Relaxed structures: Na4MgTe2Cl2

In Na4MgTe2Cl2, a fraction x of the Cl atoms was replaced by Br. Every composition used one cell of 9 atoms with 2 of these sites, and the atoms and the lattice relaxed.

Na4MgTe2Cl2 (I4/mmm), relaxed in PBE (VASP):
{"group": "I4/mmm", "cell": {"a": 5.886, "c": 13.659}, "sites": [["Cl", "4e", 0, 0, 0.2875], ["Mg", "2b", 0, 0, 0.5], ["Na", "4d", 0, 0.5, 0.25], ["Na", "4e", 0, 0, 0.0976], ["Te", "4c", 0, 0.5, 0]]}
